Relaxed structures from a DFT study of RuO3 adsorbed on Ru(0001) precovered with 7.9 CO per nm²

They can include metastable forms and reference structures, such as a clean host or a free molecule. Learned potentials proposed many of the starting structures, and made any amorphous part.

A slab (C8O11Ru65), relaxed in rev-vdW-DF2 with the first 32 atoms held:
84
Lattice="10.8425 0 0 -5.4212 9.3898 0 0 0 22.5" pbc="T T F"
Ru 0 1.565 6
Ru 2.711 1.565 6
Ru 5.421 1.565 6
Ru 8.132 1.565 6
Ru -1.355 3.912 6
Ru 1.355 3.912 6
Ru 4.066 3.912 6
Ru 6.777 3.912 6
Ru -2.711 6.26 6
Ru 0 6.26 6
Ru 2.711 6.26 6
Ru 5.421 6.26 6
Ru -4.066 8.607 6
Ru -1.355 8.607 6
Ru 1.355 8.607 6
Ru 4.066 8.607 6
Ru 1.355 0.783 8.138
Ru 4.066 0.783 8.138
Ru 6.777 0.783 8.138
Ru 9.487 0.783 8.138
Ru 0 3.13 8.138
Ru 2.711 3.13 8.138
Ru 5.421 3.13 8.138
Ru 8.132 3.13 8.138
Ru -1.355 5.477 8.138
Ru 1.355 5.477 8.138
Ru 4.066 5.477 8.138
Ru 6.777 5.477 8.138
Ru -2.711 7.825 8.138
Ru 0 7.825 8.138
Ru 2.711 7.825 8.138
Ru 5.421 7.825 8.138
Ru 8.135 1.549 10.236
Ru 2.716 1.557 10.246
Ru 4.076 3.911 10.246
Ru 1.37 8.612 10.237
Ru 4.057 8.612 10.235
Ru 0.011 1.566 10.269
Ru 5.423 1.564 10.263
Ru -1.334 3.922 10.267
Ru 1.354 3.913 10.25
Ru 6.763 3.925 10.266
Ru 0.003 6.236 10.267
Ru 2.715 6.25 10.267
Ru 5.432 6.237 10.268
Ru -2.704 6.256 10.259
Ru -4.041 8.609 10.268
Ru -1.373 8.612 10.266
Ru 8.132 3.121 12.347
Ru 0.007 7.828 12.348
Ru 5.419 7.826 12.343
Ru 1.379 0.788 12.362
Ru 4.051 0.791 12.361
Ru 6.803 0.766 12.432
Ru 9.469 0.771 12.426
Ru 0.012 3.137 12.363
Ru 2.714 3.127 12.39
Ru 5.406 3.138 12.36
Ru -1.237 5.408 12.425
Ru 6.662 5.405 12.433
Ru 1.355 5.462 12.364
Ru 4.073 5.453 12.362
Ru 2.711 7.847 12.428
Ru -2.706 7.96 12.434
C -0.043 1.52 13.814
C 5.483 1.527 13.819
C 2.727 6.319 13.815
C 2.703 9.386 13.953
C 8.139 2.996 14.264
C 2.712 3.125 14.303
C 0.115 7.884 14.265
C 5.315 7.885 14.261
O -1.133 5.348 14.426
O 6.571 5.352 14.431
Ru -2.701 6.254 14.382
O -2.706 8.064 14.432
O 0.096 1.615 14.99
O 5.333 1.616 14.994
O 2.715 6.148 14.991
O 2.714 9.383 15.133
O 8.14 2.905 15.409
O 0.193 7.927 15.41
O 5.238 7.93 15.406
O 2.714 3.12 15.452

A slab (C8O11Ru65), relaxed in rev-vdW-DF2 with the first 32 atoms held:
84
Lattice="10.8425 0 0 -5.4212 9.3898 0 0 0 22.5" pbc="T T F"
Ru 0 1.565 6
Ru 2.711 1.565 6
Ru 5.421 1.565 6
Ru 8.132 1.565 6
Ru -1.355 3.912 6
Ru 1.355 3.912 6
Ru 4.066 3.912 6
Ru 6.777 3.912 6
Ru -2.711 6.26 6
Ru 0 6.26 6
Ru 2.711 6.26 6
Ru 5.421 6.26 6
Ru -4.066 8.607 6
Ru -1.355 8.607 6
Ru 1.355 8.607 6
Ru 4.066 8.607 6
Ru 1.355 0.783 8.138
Ru 4.066 0.783 8.138
Ru 6.777 0.783 8.138
Ru 9.487 0.783 8.138
Ru 0 3.13 8.138
Ru 2.711 3.13 8.138
Ru 5.421 3.13 8.138
Ru 8.132 3.13 8.138
Ru -1.355 5.477 8.138
Ru 1.355 5.477 8.138
Ru 4.066 5.477 8.138
Ru 6.777 5.477 8.138
Ru -2.711 7.825 8.138
Ru 0 7.825 8.138
Ru 2.711 7.825 8.138
Ru 5.421 7.825 8.138
Ru 8.122 1.572 10.234
Ru -1.34 3.898 10.23
Ru 1.348 3.905 10.226
Ru 6.799 3.9 10.231
Ru 2.722 6.247 10.248
Ru 0.008 6.267 10.224
Ru 0.024 1.566 10.27
Ru 2.712 1.573 10.253
Ru 5.43 1.565 10.284
Ru 4.069 3.926 10.258
Ru -2.695 6.272 10.265
Ru 5.417 6.276 10.281
Ru -4.064 8.602 10.263
Ru -1.358 8.583 10.301
Ru 1.354 8.602 10.261
Ru 4.089 8.595 10.269
Ru 4.085 0.781 12.337
Ru 0.018 3.134 12.296
Ru 4.061 5.499 12.327
Ru 6.762 0.78 12.404
Ru 9.483 0.823 12.373
Ru 1.375 0.924 12.396
Ru 2.737 3.14 12.351
Ru 8.108 3.103 12.35
Ru -1.349 5.439 12.386
Ru 1.373 5.446 12.394
Ru 6.756 5.46 12.377
Ru -2.614 7.742 12.419
Ru 0.005 7.831 12.364
Ru 2.721 7.81 12.395
Ru 5.334 7.792 12.442
Ru 5.434 3.117 12.464
C 6.799 2.536 13.912
C -0.06 9.29 13.851
C 4.055 3.108 13.966
C 9.501 1.172 14.249
C -1.424 5.101 14.264
C 1.525 5.107 14.263
C 6.426 5.356 14.26
C 2.583 7.868 14.3
O 1.511 1.109 14.394
O -2.484 7.715 14.429
Ru -3.992 8.691 14.37
O 5.271 7.835 14.464
O -0.152 9.339 15.027
O 6.909 2.442 15.084
O 3.938 3.095 15.136
O 9.524 1.367 15.385
O -1.467 4.9 15.399
O 1.607 4.93 15.4
O 6.247 5.29 15.396
O 2.486 7.913 15.446

A slab (C8O11Ru65), relaxed in rev-vdW-DF2 with the first 32 atoms held:
84
Lattice="10.8425 0 0 -5.4212 9.3898 0 0 0 22.5" pbc="T T F"
Ru 0 1.565 6
Ru 2.711 1.565 6
Ru 5.421 1.565 6
Ru 8.132 1.565 6
Ru -1.355 3.912 6
Ru 1.355 3.912 6
Ru 4.066 3.912 6
Ru 6.777 3.912 6
Ru -2.711 6.26 6
Ru 0 6.26 6
Ru 2.711 6.26 6
Ru 5.421 6.26 6
Ru -4.066 8.607 6
Ru -1.355 8.607 6
Ru 1.355 8.607 6
Ru 4.066 8.607 6
Ru 1.355 0.783 8.138
Ru 4.066 0.783 8.138
Ru 6.777 0.783 8.138
Ru 9.487 0.783 8.138
Ru 0 3.13 8.138
Ru 2.711 3.13 8.138
Ru 5.421 3.13 8.138
Ru 8.132 3.13 8.138
Ru -1.355 5.477 8.138
Ru 1.355 5.477 8.138
Ru 4.066 5.477 8.138
Ru 6.777 5.477 8.138
Ru -2.711 7.825 8.138
Ru 0 7.825 8.138
Ru 2.711 7.825 8.138
Ru 5.421 7.825 8.138
Ru 5.421 1.562 10.237
Ru -1.333 3.924 10.247
Ru 6.776 3.911 10.232
Ru 0.01 6.251 10.248
Ru 2.716 6.253 10.239
Ru 5.422 6.256 10.229
Ru -4.042 8.611 10.247
Ru 8.147 1.545 10.253
Ru 0.009 1.566 10.274
Ru 2.712 1.566 10.285
Ru 1.362 3.903 10.289
Ru 4.075 3.916 10.257
Ru -2.69 6.265 10.271
Ru -1.353 8.614 10.25
Ru 1.363 8.608 10.26
Ru 4.061 8.623 10.253
Ru 4.073 0.755 12.347
Ru 1.33 5.5 12.348
Ru 1.384 0.702 12.419
Ru 6.81 0.773 12.438
Ru 9.469 0.768 12.35
Ru 8.157 3.129 12.352
Ru -0.06 3.19 12.429
Ru 2.775 3.165 12.39
Ru 5.438 3.169 12.412
Ru -1.326 5.483 12.361
Ru 4.113 5.476 12.415
Ru 6.775 5.476 12.387
Ru -2.696 7.845 12.357
Ru -0.021 7.81 12.405
Ru 5.435 7.845 12.353
Ru 2.719 7.854 12.431
C 5.488 1.609 13.829
C -2.788 6.202 13.805
C 2.79 6.279 13.829
C 5.327 4.647 13.947
C 2.561 9.321 13.943
C 8.062 3.109 14.275
C -0.079 7.787 14.317
C 5.361 7.795 14.277
O 1.526 0.544 14.429
Ru 1.382 2.351 14.418
O -0.136 3.337 14.444
O 2.924 3.261 14.393
O 5.232 1.483 14.981
O 2.544 6.14 14.981
O -2.664 6.3 14.981
O 8.168 0.022 15.105
O 5.394 4.681 15.121
O 7.968 3.102 15.418
O 5.296 7.737 15.42
O -0.097 7.786 15.466

A slab (C8O11Ru65), relaxed in rev-vdW-DF2 with the first 32 atoms held:
84
Lattice="10.8425 0 0 -5.4212 9.3898 0 0 0 22.5" pbc="T T F"
Ru 0 1.565 6
Ru 2.711 1.565 6
Ru 5.421 1.565 6
Ru 8.132 1.565 6
Ru -1.355 3.912 6
Ru 1.355 3.912 6
Ru 4.066 3.912 6
Ru 6.777 3.912 6
Ru -2.711 6.26 6
Ru 0 6.26 6
Ru 2.711 6.26 6
Ru 5.421 6.26 6
Ru -4.066 8.607 6
Ru -1.355 8.607 6
Ru 1.355 8.607 6
Ru 4.066 8.607 6
Ru 1.355 0.783 8.138
Ru 4.066 0.783 8.138
Ru 6.777 0.783 8.138
Ru 9.487 0.783 8.138
Ru 0 3.13 8.138
Ru 2.711 3.13 8.138
Ru 5.421 3.13 8.138
Ru 8.132 3.13 8.138
Ru -1.355 5.477 8.138
Ru 1.355 5.477 8.138
Ru 4.066 5.477 8.138
Ru 6.777 5.477 8.138
Ru -2.711 7.825 8.138
Ru 0 7.825 8.138
Ru 2.711 7.825 8.138
Ru 5.421 7.825 8.138
Ru 0.012 1.555 10.246
Ru 2.711 1.558 10.24
Ru 8.146 1.557 10.234
Ru 1.361 3.929 10.25
Ru 1.365 8.612 10.24
Ru 4.056 8.62 10.247
Ru 5.417 1.573 10.253
Ru -1.341 3.939 10.269
Ru 4.072 3.911 10.254
Ru 6.772 3.922 10.272
Ru 0.002 6.232 10.279
Ru -2.698 6.262 10.263
Ru 2.712 6.25 10.269
Ru 5.424 6.253 10.268
Ru -4.034 8.61 10.269
Ru -1.367 8.618 10.268
Ru 1.386 0.799 12.304
Ru 9.476 0.785 12.334
Ru 4.051 0.801 12.36
Ru 6.809 0.781 12.426
Ru 0.01 3.105 12.399
Ru 2.727 3.13 12.403
Ru 5.411 3.148 12.357
Ru 8.132 3.121 12.362
Ru -1.246 5.419 12.445
Ru 6.659 5.43 12.418
Ru 1.358 5.476 12.38
Ru 4.077 5.469 12.363
Ru 0.006 7.827 12.358
Ru 2.717 7.864 12.435
Ru 5.422 7.875 12.359
Ru -2.703 7.971 12.424
C 5.481 1.459 13.82
C 2.754 6.356 13.82
C 2.594 9.349 13.927
C 0.059 2.737 14.271
C 8.005 3.018 14.27
C 2.914 3.185 14.301
C 0.112 7.847 14.276
C 5.362 8.138 14.255
O 6.511 5.418 14.416
Ru -2.744 6.292 14.38
O -2.701 8.101 14.426
O -1.192 5.375 14.456
O 5.336 1.561 14.994
O 2.76 6.176 14.995
O 8.161 0.054 15.095
O 0.077 2.514 15.403
O 7.929 2.951 15.415
O 3.016 3.223 15.446
O 0.197 7.88 15.421
O 5.319 8.287 15.396

A slab (C8O11Ru65), relaxed in rev-vdW-DF2 with the first 32 atoms held:
84
Lattice="10.8425 0 0 -5.4212 9.3898 0 0 0 22.5" pbc="T T F"
Ru 0 1.565 6
Ru 2.711 1.565 6
Ru 5.421 1.565 6
Ru 8.132 1.565 6
Ru -1.355 3.912 6
Ru 1.355 3.912 6
Ru 4.066 3.912 6
Ru 6.777 3.912 6
Ru -2.711 6.26 6
Ru 0 6.26 6
Ru 2.711 6.26 6
Ru 5.421 6.26 6
Ru -4.066 8.607 6
Ru -1.355 8.607 6
Ru 1.355 8.607 6
Ru 4.066 8.607 6
Ru 1.355 0.783 8.138
Ru 4.066 0.783 8.138
Ru 6.777 0.783 8.138
Ru 9.487 0.783 8.138
Ru 0 3.13 8.138
Ru 2.711 3.13 8.138
Ru 5.421 3.13 8.138
Ru 8.132 3.13 8.138
Ru -1.355 5.477 8.138
Ru 1.355 5.477 8.138
Ru 4.066 5.477 8.138
Ru 6.777 5.477 8.138
Ru -2.711 7.825 8.138
Ru 0 7.825 8.138
Ru 2.711 7.825 8.138
Ru 5.421 7.825 8.138
Ru 2.689 1.567 10.215
Ru 8.11 1.57 10.24
Ru -1.348 3.89 10.23
Ru 1.35 3.898 10.248
Ru 4.071 3.912 10.241
Ru 1.374 8.595 10.248
Ru 0.017 1.562 10.251
Ru 5.433 1.563 10.257
Ru 6.782 3.895 10.282
Ru 5.431 6.242 10.27
Ru -2.721 6.271 10.263
Ru -0.005 6.268 10.251
Ru 2.724 6.268 10.273
Ru -4.053 8.602 10.261
Ru -1.353 8.579 10.252
Ru 4.069 8.588 10.268
Ru 4.055 0.813 12.268
Ru 1.371 0.802 12.362
Ru 6.766 0.818 12.397
Ru 9.469 0.827 12.378
Ru 0.004 3.091 12.35
Ru 2.686 3.106 12.442
Ru 8.103 3.103 12.372
Ru -1.362 5.426 12.374
Ru 1.35 5.484 12.38
Ru 4.056 5.515 12.367
Ru 6.795 5.483 12.352
Ru -0.071 7.765 12.411
Ru 2.753 7.789 12.396
Ru 5.417 3.128 12.487
Ru -2.65 7.825 12.495
Ru 5.419 7.804 12.458
O 1.283 8.664 13.718
C 1.421 2.55 13.927
C 6.786 3.733 13.877
C 3.98 3.791 13.899
C -4.088 8.482 13.888
C 4.247 7.262 13.985
O -1.221 7.956 14.063
C 9.299 1.06 14.267
C -1.407 5.191 14.274
C 1.447 5.685 14.279
Ru 5.079 0.296 14.46
O 6.871 3.943 15.038
O 1.231 2.491 15.087
O 3.974 4.036 15.054
O 4.08 7.194 15.145
O -4.024 8.681 15.053
O 9.195 1.164 15.41
O -1.409 5.088 15.419
O 1.503 5.827 15.418
O 4.666 1.239 15.763
